Relaxed crystal structures

Ti4Ni3Rh (Im-3m), relaxed in r2SCAN:
{"group": "Im-3m", "cell": {"a": 6.037}, "sites": [["Rh", "2a", 0, 0, 0], ["Ni", "6b", 0, 0.5, 0.5], ["Ti", "8c", 0.25, 0.25, 0.25]]}

Zr4Ni3Rh (Amm2), relaxed in r2SCAN:
{"group": "Amm2", "cell": {"a": 8.213, "b": 3.285, "c": 10.057}, "sites": [["Zr", "2a", 0, 0, 0.1405], ["Zr", "2b", 0.5, 0, 0.137], ["Zr", "4c", 0.2568, 0, 0.8598], ["Rh", "2a", 0, 0, 0.4106], ["Ni", "2b", 0.5, 0, 0.4172], ["Ni", "4c", 0.2554, 0, 0.5856]]}

Ti4Ni3Pd (Amm2), relaxed in r2SCAN:
{"group": "Amm2", "cell": {"a": 4.304, "b": 5.48, "c": 9.405}, "sites": [["Pd", "2a", 0, 0, 0.34], ["Ni", "2a", 0, 0, 0.832], ["Ni", "2b", 0.5, 0, 0.1505], ["Ni", "2b", 0.5, 0, 0.6598], ["Ti", "4d", 0, 0.2526, 0.1032], ["Ti", "4e", 0.5, 0.2592, 0.3895]]}

Th4Ni3Pt (Amm2), relaxed in r2SCAN:
{"group": "Amm2", "cell": {"a": 8.61, "b": 3.768, "c": 11.118}, "sites": [["Th", "2a", 0, 0, 0.138], ["Th", "2b", 0.5, 0, 0.1346], ["Th", "4c", 0.2608, 0, 0.8685], ["Pt", "2a", 0, 0, 0.4156], ["Ni", "2b", 0.5, 0, 0.4245], ["Ni", "4c", 0.2535, 0, 0.5921]]}

Th4Ni3Pt (Pmc21), relaxed in r2SCAN:
{"group": "Pmc2_1", "cell": {"a": 4.251, "b": 5.838, "c": 14.467}, "sites": [["Th", "2a", 0, 0.8008, 0.216], ["Th", "2a", 0, -0.0082, 0.9684], ["Th", "2b", 0.5, 0.7024, 0.7804], ["Th", "2b", 0.5, 0.4689, 0.0407], ["Ni", "2a", 0, 0.2619, 0.146], ["Pt", "2a", 0, 0.496, 0.899], ["Ni", "2b", 0.5, 0.1761, 0.8526], ["Ni", "2b", 0.5, -0.0257, 0.1019]]}

Th4Ni3Ir (Pmc21), relaxed in r2SCAN:
{"group": "Pmc2_1", "cell": {"a": 4.232, "b": 5.788, "c": 14.451}, "sites": [["Th", "2a", 0, 0.8072, 0.216], ["Th", "2a", 0, -0.0001, 0.967], ["Th", "2b", 0.5, 0.6908, 0.7841], ["Th", "2b", 0.5, 0.4806, 0.0373], ["Ni", "2a", 0, 0.2821, 0.1469], ["Ir", "2a", 0, 0.5087, 0.9013], ["Ni", "2b", 0.5, 0.1805, 0.8506], ["Ni", "2b", 0.5, -0.0143, 0.1025]]}

Th4Ni3Ir (Pm), no spin, relaxed in r2SCAN:
{"group": "Pm", "cell": {"a": 7.203, "b": 4.289, "c": 5.699, "beta": 90.84}, "sites": [["Th", "1a", 0.18, 0, 0.145], ["Th", "1a", 0.6779, 0, 0.3414], ["Ir", "1a", 0.045, 0, 0.6531], ["Ni", "1a", 0.54, 0, 0.857], ["Th", "1b", 0.811, 0.5, 0.8427], ["Th", "1b", 0.3185, 0.5, 0.6465], ["Ni", "1b", 0.9437, 0.5, 0.3317], ["Ni", "1b", 0.4507, 0.5, 0.1395]]}

Hf4Ni3Au (Amm2), relaxed in r2SCAN:
{"group": "Amm2", "cell": {"a": 8.238, "b": 3.27, "c": 10.1}, "sites": [["Hf", "2a", 0, 0, 0.1419], ["Hf", "2b", 0.5, 0, 0.135], ["Hf", "4c", 0.2721, 0, 0.8568], ["Au", "2a", 0, 0, 0.4144], ["Ni", "2b", 0.5, 0, 0.4189], ["Ni", "4c", 0.2537, 0, 0.5855]]}

Th4Ni3Ir (P21/m), no spin, relaxed in r2SCAN:
{"group": "P2_1/m", "cell": {"a": 14.291, "b": 4.276, "c": 5.751, "beta": 90.2}, "sites": [["Th", "2e", 0.0936, 0.25, 0.1571], ["Th", "2e", 0.5891, 0.25, 0.1418], ["Th", "2e", 0.3453, 0.25, 0.3562], ["Th", "2e", 0.835, 0.25, 0.343], ["Ir", "2e", 0.0299, 0.25, 0.6741], ["Ni", "2e", 0.522, 0.25, 0.637], ["Ni", "2e", 0.2794, 0.25, 0.8632], ["Ni", "2e", 0.7649, 0.25, 0.8549]]}

Th4Ni3Ir (P21/m), no spin, relaxed in r2SCAN:
{"group": "P2_1/m", "cell": {"a": 7.233, "b": 4.281, "c": 11.388, "beta": 90.6}, "sites": [["Th", "2e", 0.1818, 0.25, 0.8251], ["Th", "2e", 0.1858, 0.25, 0.3326], ["Th", "2e", 0.6761, 0.25, 0.9199], ["Th", "2e", 0.6829, 0.25, 0.422], ["Ir", "2e", 0.0574, 0.25, 0.0901], ["Ni", "2e", 0.0462, 0.25, 0.5719], ["Ni", "2e", 0.5454, 0.25, 0.1841], ["Ni", "2e", 0.5429, 0.25, 0.6727]]}

Th4Ni3Rh (P21/m), relaxed in r2SCAN:
{"group": "P2_1/m", "cell": {"a": 14.373, "b": 4.254, "c": 5.712, "beta": 90.33}, "sites": [["Th", "2e", 0.094, 0.25, 0.1578], ["Th", "2e", 0.589, 0.25, 0.1497], ["Th", "2e", 0.3436, 0.25, 0.3486], ["Th", "2e", 0.8346, 0.25, 0.341], ["Rh", "2e", 0.03, 0.25, 0.6735], ["Ni", "2e", 0.5219, 0.25, 0.6387], ["Ni", "2e", 0.2769, 0.25, 0.8595], ["Ni", "2e", 0.768, 0.25, 0.8557]]}

Th4Ni3Rh (P21/m), relaxed in PBEsol:
{"group": "P2_1/m", "cell": {"a": 14.099, "b": 4.204, "c": 5.676, "beta": 90.29}, "sites": [["Th", "2e", 0.0947, 0.25, 0.1483], ["Th", "2e", 0.5884, 0.25, 0.1356], ["Th", "2e", 0.3436, 0.25, 0.3616], ["Th", "2e", 0.8343, 0.25, 0.3541], ["Rh", "2e", 0.0273, 0.25, 0.6693], ["Ni", "2e", 0.521, 0.25, 0.6321], ["Ni", "2e", 0.2762, 0.25, 0.8641], ["Ni", "2e", 0.7666, 0.25, 0.865]]}
